Relaxed structures: Ti4CuSi4

Films of Ti4CuSi4 with (010) faces were cut to different thicknesses. Each has the bulk's composition, and bare surfaces. Indices refer to the conventional cell of the ordered crystal (C2/m). The in-plane lattice was held at the bulk's, and all atoms relaxed.

Ti4CuSi4 (C2/m), relaxed in PBEsol:
{"group": "C2/m", "cell": {"a": 9.182, "b": 3.595, "c": 8.292, "beta": 110.29}, "sites": [["Cu", "2a", 0, 0, 0], ["Si", "4i", 0.0398, 0.5, 0.8494], ["Si", "4i", 0.1225, 0.5, 0.6118], ["Ti", "4i", 0.1015, 0, 0.3793], ["Ti", "4i", 0.2454, 0, 0.8409]]}

The (010) surface of Ti4CuSi4 (C2/m), 3.6 Å film, relaxed in r2SCAN:
18
Lattice="8.317 0.0054 0 -3.1878 8.6516 0 0 0 14.7973" pbc="T T F"
Si 7.096 0.304 6.341
Si 4.711 1.06 6.313
Si 0.418 7.597 6.313
Si -1.967 8.353 6.341
Cu -1.594 4.326 6.455
Ti 0.452 2.253 6.812
Ti 4.677 6.404 6.812
Ti 3.958 3.435 6.9
Ti 1.171 5.222 6.9
Ti 2.765 0.897 7.898
Ti 2.364 7.76 7.898
Ti 6.271 2.078 7.985
Ti -1.142 6.579 7.985
Cu 0 0 8.342
Si 2.012 3.271 8.485
Si -0.373 4.027 8.457
Si 5.502 4.63 8.457
Si 3.117 5.386 8.485

The (010) surface of Ti4CuSi4 (C2/m), 3.6 Å film, relaxed in PBEsol:
18
Lattice="8.2916 -0.0001 0 -3.1838 8.612 0 0 0 14.7973" pbc="T T F"
Si 7.067 0.308 6.332
Si 4.692 1.066 6.307
Si 0.416 7.546 6.307
Si -1.959 8.304 6.332
Cu -1.592 4.306 6.472
Ti 0.456 2.24 6.813
Ti 4.652 6.372 6.813
Ti 3.935 3.429 6.916
Ti 1.173 5.183 6.916
Ti 2.765 0.877 7.881
Ti 2.343 7.735 7.881
Ti 6.244 2.066 7.984
Ti -1.136 6.546 7.984
Cu 0 0 8.325
Si 2.008 3.239 8.49
Si -0.367 3.998 8.465
Si 5.475 4.614 8.465
Si 3.1 5.372 8.49

The (010) surface of Ti4CuSi4 (C2/m), 5.4 Å film, relaxed in r2SCAN:
27
Lattice="8.317 0.0054 0 -3.1878 8.6516 0 0 0 16.5947" pbc="T T F"
Si 6.996 0.299 6.402
Cu -1.594 4.326 6.399
Si -1.867 8.358 6.402
Si 4.705 1.031 6.453
Si 0.425 7.626 6.453
Ti 0.47 2.182 6.681
Ti 3.915 3.432 6.674
Ti 1.214 5.225 6.674
Ti 4.659 6.475 6.681
Cu 0 0 8.297
Ti 2.792 0.891 8.297
Ti 6.216 2.068 8.297
Si 1.993 3.291 8.297
Si -0.31 4 8.297
Si 5.44 4.657 8.297
Si 3.137 5.366 8.297
Ti -1.086 6.589 8.297
Ti 2.337 7.766 8.297
Ti 0.47 2.182 9.914
Ti 3.915 3.432 9.921
Ti 1.214 5.225 9.921
Ti 4.659 6.475 9.914
Si 4.705 1.031 10.141
Si 0.425 7.626 10.141
Si 6.996 0.299 10.193
Cu -1.594 4.326 10.195
Si -1.867 8.358 10.193

The (010) surface of Ti4CuSi4 (C2/m), 5.4 Å film, relaxed in PBEsol:
27
Lattice="8.2916 -0.0001 0 -3.1838 8.612 0 0 0 16.5947" pbc="T T F"
Si 6.972 0.292 6.412
Cu -1.592 4.306 6.41
Si -1.864 8.32 6.412
Si 4.681 1.037 6.487
Si 0.427 7.575 6.487
Ti 0.469 2.18 6.683
Ti 3.887 3.432 6.669
Ti 1.221 5.18 6.669
Ti 4.639 6.432 6.683
Cu 0 0 8.297
Ti 2.777 0.88 8.297
Ti 6.219 2.061 8.297
Si 1.997 3.266 8.297
Si -0.296 3.991 8.297
Si 5.404 4.621 8.297
Si 3.111 5.346 8.297
Ti -1.112 6.551 8.297
Ti 2.33 7.732 8.297
Ti 0.469 2.18 9.912
Ti 3.887 3.432 9.925
Ti 1.221 5.18 9.925
Ti 4.639 6.432 9.912
Si 4.681 1.037 10.107
Si 0.427 7.575 10.107
Si 6.972 0.292 10.183
Cu -1.592 4.306 10.185
Si -1.864 8.32 10.183

The (010) surface of Ti4CuSi4 (C2/m), 7.2 Å film, relaxed in r2SCAN:
36
Lattice="8.317 0.0054 0 -3.1878 8.6516 0 0 0 18.392" pbc="T T F"
Si 7.02 0.328 6.392
Si 4.704 1.042 6.366
Cu -1.594 4.326 6.423
Si 0.425 7.615 6.366
Si -1.89 8.329 6.392
Ti 0.531 2.194 6.661
Ti 3.848 3.424 6.689
Ti 1.281 5.233 6.689
Ti 4.598 6.463 6.661
Ti 2.819 0.883 8.227
Ti 6.227 2.097 8.241
Ti -1.098 6.56 8.241
Ti 2.31 7.774 8.227
Cu 0 0 8.319
Si -0.245 3.999 8.277
Si 5.374 4.658 8.277
Si 2.007 3.289 8.384
Si 3.122 5.368 8.384
Si 4.716 1.042 10.008
Si 0.413 7.615 10.008
Si 6.968 0.332 10.115
Cu -1.594 4.326 10.073
Si -1.839 8.325 10.115
Ti 0.496 2.234 10.152
Ti 3.904 3.449 10.165
Ti 1.225 5.208 10.165
Ti 4.633 6.423 10.152
Ti 2.875 0.907 11.703
Ti 6.192 2.137 11.731
Ti -1.063 6.52 11.731
Ti 2.254 7.75 11.703
Cu 0 0 11.969
Si 2.019 3.289 12.026
Si -0.296 4.004 12
Si 5.426 4.653 12
Si 3.111 5.368 12.026

The (010) surface of Ti4CuSi4 (C2/m), 7.2 Å film, relaxed in PBEsol:
36
Lattice="8.2916 -0.0001 0 -3.1838 8.612 0 0 0 18.392" pbc="T T F"
Si 7 0.327 6.398
Si 4.683 1.046 6.389
Cu -1.592 4.306 6.445
Si 0.425 7.566 6.389
Si -1.893 8.285 6.398
Ti 0.543 2.189 6.683
Ti 3.824 3.413 6.723
Ti 1.283 5.199 6.723
Ti 4.565 6.423 6.683
Ti 2.803 0.874 8.222
Ti 6.216 2.093 8.232
Ti -1.108 6.519 8.232
Ti 2.305 7.737 8.222
Cu 0 0 8.316
Si -0.239 3.978 8.293
Si 5.347 4.634 8.293
Si 2.004 3.263 8.415
Si 3.104 5.349 8.415
Si 4.696 1.043 9.977
Si 0.412 7.569 9.977
Si 6.939 0.328 10.099
Cu -1.592 4.306 10.076
Si -1.831 8.284 10.099
Ti 0.484 2.213 10.16
Ti 3.897 3.431 10.17
Ti 1.211 5.18 10.17
Ti 4.624 6.399 10.16
Ti 2.875 0.893 11.669
Ti 6.157 2.117 11.709
Ti -1.049 6.495 11.709
Ti 2.233 7.719 11.669
Cu 0 0 11.947
Si 2.017 3.26 12.003
Si -0.301 3.979 11.994
Si 5.409 4.633 11.994
Si 3.091 5.352 12.003
